Relaxed structures: Im-3m Mo(110) on R-3m CdCl2(0001)

11 cells of Mo(110) on 6 of CdCl2(0001), with [1-1-2] along [1-210]; the film is strained by +2.9% and −3.5% in the plane and +0.2% along its normal. The learned potential PET-MAD placed the film on the substrate, for up to three pairs of terminations. DFT then relaxed up to 6 Å on each side of the interface, with the rest of the substrate held and the rest of the film rigid, and the same atoms of each slab alone.

The interface (Cd24Cl48Mo66), relaxed in r2SCAN+rVV10:
138
Lattice="-7.6803 0 0 1.9201 -9.977 0 0 0 48" pbc="T T F"
Cl -3.843 -8.87 6.952
Cl -0.003 -8.87 6.952
Cl -5.763 -5.545 6.952
Cl -1.923 -5.545 6.952
Cl -3.843 -2.219 6.952
Cl -0.003 -2.219 6.952
Cd -3.842 -6.652 8.396
Cd -0.002 -6.652 8.396
Cd -5.762 -3.327 8.396
Cd -1.922 -3.327 8.396
Cd -3.842 -0.001 8.396
Cd -0.002 -0.001 8.396
Cl -5.763 -7.76 9.831
Cl -1.923 -7.76 9.831
Cl -3.843 -4.435 9.831
Cl -0.003 -4.435 9.831
Cl -5.763 -1.109 9.831
Cl -1.923 -1.109 9.831
Cl -3.84 -6.651 12.793
Cl 0 -6.651 12.793
Cl -5.76 -3.326 12.793
Cl -1.92 -3.326 12.793
Cl -3.84 0 12.793
Cl 0 0 12.793
Cd -5.76 -7.76 14.232
Cd -1.92 -7.76 14.232
Cd -3.84 -4.434 14.232
Cd 0 -4.434 14.232
Cd -5.76 -1.109 14.232
Cd -1.92 -1.109 14.232
Cl -3.84 -8.868 15.672
Cl 0 -8.868 15.672
Cl -5.76 -5.543 15.672
Cl -1.92 -5.543 15.672
Cl -3.84 -2.217 15.672
Cl 0 -2.217 15.672
Cl -5.76 -7.76 18.585
Cl -1.92 -7.76 18.585
Cl -3.84 -4.434 18.585
Cl 0 -4.434 18.585
Cl -5.76 -1.109 18.585
Cl -1.92 -1.109 18.585
Cd -3.84 -8.868 20.024
Cd 0 -8.868 20.024
Cd -5.76 -5.543 20.024
Cd -1.92 -5.543 20.024
Cd -3.84 -2.217 20.024
Cd 0 -2.217 20.024
Cl -3.84 -6.651 21.464
Cl 0 -6.651 21.464
Cl -5.76 -3.326 21.464
Cl -1.92 -3.326 21.464
Cl -3.84 0 21.464
Cl 0 0 21.464
Cl -5.686 -5.349 24.192
Cl -0.016 -9.191 24.271
Cl -1.892 -5.358 24.349
Cl -3.685 -9.062 24.41
Cd 0.069 -6.658 25.11
Cd -3.826 -6.617 25.367
Cl -3.751 -2.249 25.671
Cl 0.173 -2.509 25.849
Cd -7.632 -0.047 25.763
Cd -1.791 -9.773 26.116
Cl -5.893 -7.647 26.735
Cl -1.637 -7.476 27.145
Cl -3.983 -5.237 27.523
Cd -2.172 -3.171 27.745
Cd -5.487 -2.753 27.703
Cl -1.678 -0.245 27.947
Cl -3.888 -9.799 27.954
Cl 0.333 -5.12 28.228
Mo -1.602 -7.451 30.145
Mo -4.001 -5.602 30.132
Mo 0.9 -9.156 30.17
Mo -4.161 -8.326 30.169
Mo 1 -6.55 30.188
Mo -1.392 -4.688 30.171
Mo -6.43 -3.746 30.165
Mo -3.853 -2.882 30.232
Mo -1.259 -1.957 30.182
Mo -6.304 -1.101 30.168
Mo -3.652 -0.176 30.252
Mo -2.958 -9.215 32.312
Mo -0.342 -8.315 32.317
Mo -5.395 -7.418 32.327
Mo -2.784 -6.503 32.298
Mo -0.168 -5.614 32.313
Mo -5.244 -4.709 32.305
Mo -2.625 -3.796 32.346
Mo -0.006 -2.89 32.309
Mo -5.076 -1.973 32.34
Mo -2.435 -1.058 32.326
Mo -7.499 -0.146 32.31
Mo 0.875 -9.229 34.55
Mo -4.187 -8.319 34.542
Mo -1.571 -7.415 34.547
Mo 1.054 -6.509 34.539
Mo -1.395 -4.703 34.545
Mo -6.463 -3.795 34.546
Mo -6.278 -1.061 34.549
Mo -3.661 -0.156 34.547
Mo -4.015 -5.599 34.552
Mo -3.837 -2.883 34.55
Mo -1.21 -1.968 34.553
Mo -2.964 -9.23 36.764
Mo -0.345 -8.323 36.764
Mo -5.407 -7.416 36.764
Mo -2.789 -6.509 36.764
Mo -0.171 -5.602 36.764
Mo -5.233 -4.695 36.764
Mo -2.615 -3.788 36.764
Mo 0.004 -2.881 36.764
Mo -5.058 -1.974 36.764
Mo -2.44 -1.067 36.764
Mo -7.502 -0.16 36.764
Mo 0.88 -9.229 39
Mo -4.182 -8.322 39
Mo -1.563 -7.415 39
Mo 1.055 -6.508 39
Mo -4.007 -5.601 39
Mo -1.389 -4.694 39
Mo -6.451 -3.787 39
Mo -3.833 -2.88 39
Mo -1.214 -1.973 39
Mo -6.276 -1.066 39
Mo -3.658 -0.159 39
Mo -2.959 -9.226 41.111
Mo -0.341 -8.319 41.111
Mo -5.403 -7.412 41.111
Mo -2.784 -6.505 41.111
Mo -0.166 -5.598 41.111
Mo -5.228 -4.691 41.111
Mo -2.61 -3.784 41.111
Mo 0.008 -2.877 41.111
Mo -5.054 -1.97 41.111
Mo -2.435 -1.063 41.111
Mo -7.497 -0.156 41.111

The strained slab of Im-3m Mo(110) alone (Mo66), relaxed in r2SCAN+rVV10:
66
Lattice="-7.6803 0 0 1.9201 -9.977 0 0 0 24" pbc="T T F"
Mo 0.914 -9.236 6.541
Mo -4.148 -8.329 6.541
Mo -1.53 -7.423 6.541
Mo 1.088 -6.516 6.541
Mo -3.974 -5.609 6.541
Mo -1.355 -4.702 6.541
Mo -6.417 -3.795 6.541
Mo -3.799 -2.888 6.541
Mo -1.181 -1.981 6.541
Mo -6.243 -1.074 6.541
Mo -3.624 -0.167 6.541
Mo -2.927 -9.237 8.655
Mo -0.308 -8.33 8.655
Mo -5.37 -7.423 8.655
Mo -2.752 -6.516 8.655
Mo -0.134 -5.609 8.655
Mo -5.196 -4.702 8.655
Mo -2.578 -3.795 8.655
Mo 0.041 -2.888 8.655
Mo -5.021 -1.981 8.655
Mo -2.403 -1.074 8.655
Mo -7.465 -0.167 8.655
Mo 0.913 -9.237 10.887
Mo -4.149 -8.33 10.887
Mo -1.531 -7.423 10.887
Mo 1.088 -6.516 10.887
Mo -3.975 -5.609 10.887
Mo -1.356 -4.702 10.887
Mo -6.418 -3.795 10.887
Mo -3.8 -2.888 10.887
Mo -1.182 -1.981 10.887
Mo -6.244 -1.074 10.887
Mo -3.625 -0.167 10.887
Mo -2.927 -9.237 13.103
Mo -0.309 -8.33 13.103
Mo -5.371 -7.423 13.103
Mo -2.752 -6.516 13.103
Mo -0.134 -5.609 13.103
Mo -5.196 -4.702 13.103
Mo -2.578 -3.795 13.103
Mo 0.04 -2.888 13.103
Mo -5.022 -1.981 13.103
Mo -2.403 -1.074 13.103
Mo -7.465 -0.167 13.103
Mo 0.917 -9.236 15.34
Mo -4.145 -8.329 15.34
Mo -1.527 -7.422 15.34
Mo 1.092 -6.515 15.34
Mo -3.97 -5.608 15.34
Mo -1.352 -4.701 15.34
Mo -6.414 -3.794 15.34
Mo -3.796 -2.887 15.34
Mo -1.177 -1.98 15.34
Mo -6.239 -1.073 15.34
Mo -3.621 -0.166 15.34
Mo -2.922 -9.233 17.451
Mo -0.304 -8.327 17.451
Mo -5.366 -7.42 17.451
Mo -2.748 -6.513 17.451
Mo -0.129 -5.606 17.451
Mo -5.191 -4.699 17.451
Mo -2.573 -3.792 17.451
Mo 0.045 -2.885 17.451
Mo -5.017 -1.978 17.451
Mo -2.399 -1.071 17.451
Mo -7.461 -0.164 17.451
